Relaxed surfaces of VB (Cmcm)

Miller indices refer to the conventional cell with roughly a = 3.1 Å, b = 8.1 Å, c = 3.0 Å. A slab's termination, or an adsorbate's site, needn't be the most stable one. Unless it was free, the lattice is the bulk crystal's, which may come from another functional.

A (111) slab with B2 beyond the crystal's formula (B22V20), relaxed in r2SCAN:
42
Lattice="4.2344 0 0 2.0655 8.279 0 0 0 26.071" pbc="T T F"
B 1.651 2.626 7.874
B 2.634 3.949 8.502
B 5.878 8.117 8.624
V 1.649 0.547 8.721
V 4.829 4.541 8.769
V 3.81 2.084 9.079
V 2.671 6.181 9.172
B 4.789 6.858 9.151
B 1.685 2.727 9.5
B 3.772 7.551 10.56
B 4.836 3.426 10.65
V 2.735 4.086 10.795
V 5.883 8.205 10.788
V 1.711 1.487 11.213
V 4.858 5.675 11.166
B 3.821 2.166 11.371
B 2.739 6.326 11.361
B 2.782 2.864 12.647
B 5.938 7.008 12.654
V 4.897 3.523 12.835
V 3.816 7.654 12.83
V 3.882 0.968 13.236
V 2.794 5.116 13.241
B 1.763 1.628 13.424
B 4.906 5.762 13.417
B 0.723 2.325 14.7
B 3.871 6.445 14.71
V 2.833 3.004 14.858
V 5.987 7.095 14.905
V 1.81 0.405 15.276
V 4.962 4.565 15.283
B 3.943 1.065 15.421
B 2.839 5.219 15.511
B 2.86 1.765 16.571
B 1.821 5.912 16.92
V 3.939 6.589 16.899
V 0.735 2.407 16.992
V 2.896 3.944 17.35
V 6.016 8.229 17.302
B 4.967 4.654 17.447
B 1.91 0.543 17.569
B 2.894 1.865 18.197

A (111) slab with V2 beyond the crystal's formula (B22V24), relaxed in r2SCAN:
46
Lattice="4.2344 0 0 2.0655 8.279 0 0 0 25.5576" pbc="T T F"
B 2.714 4.013 7.328
V 4.774 4.609 7.544
V 1.728 0.505 7.568
V 3.773 2.126 7.949
B 1.654 2.75 7.919
V 2.692 6.157 7.946
B 4.771 6.804 8.023
B 4.866 3.408 9.343
B 3.779 7.524 9.314
V 2.735 4.071 9.524
V 5.898 8.177 9.452
V 1.708 1.505 9.871
V 4.842 5.638 9.923
B 3.83 2.177 10.105
B 2.733 6.3 10.106
B 2.79 2.862 11.381
B 5.935 7.007 11.366
V 3.821 7.663 11.538
V 4.902 3.527 11.557
V 3.873 0.97 11.954
V 2.786 5.109 11.971
B 1.757 1.627 12.134
B 4.904 5.766 12.143
B 0.723 2.323 13.424
B 3.875 6.463 13.415
V 2.841 2.98 13.603
V 5.993 7.12 13.587
V 1.812 0.423 14.001
V 4.958 4.566 14.019
B 3.924 1.088 14.177
B 2.844 5.222 14.192
B 2.884 1.773 15.452
B 1.812 5.929 15.451
V 3.937 6.591 15.634
V 0.771 2.445 15.687
V 6.044 8.158 16.034
V 2.882 4.052 16.106
B 1.848 0.542 16.215
B 5 4.706 16.243
B 4.009 5.426 17.535
B 0.825 1.2 17.638
V 2.941 1.824 17.608
V 1.853 6.072 17.611
V 4.985 3.445 17.99
V 4.005 7.62 18.013
B 6.065 8.216 18.23
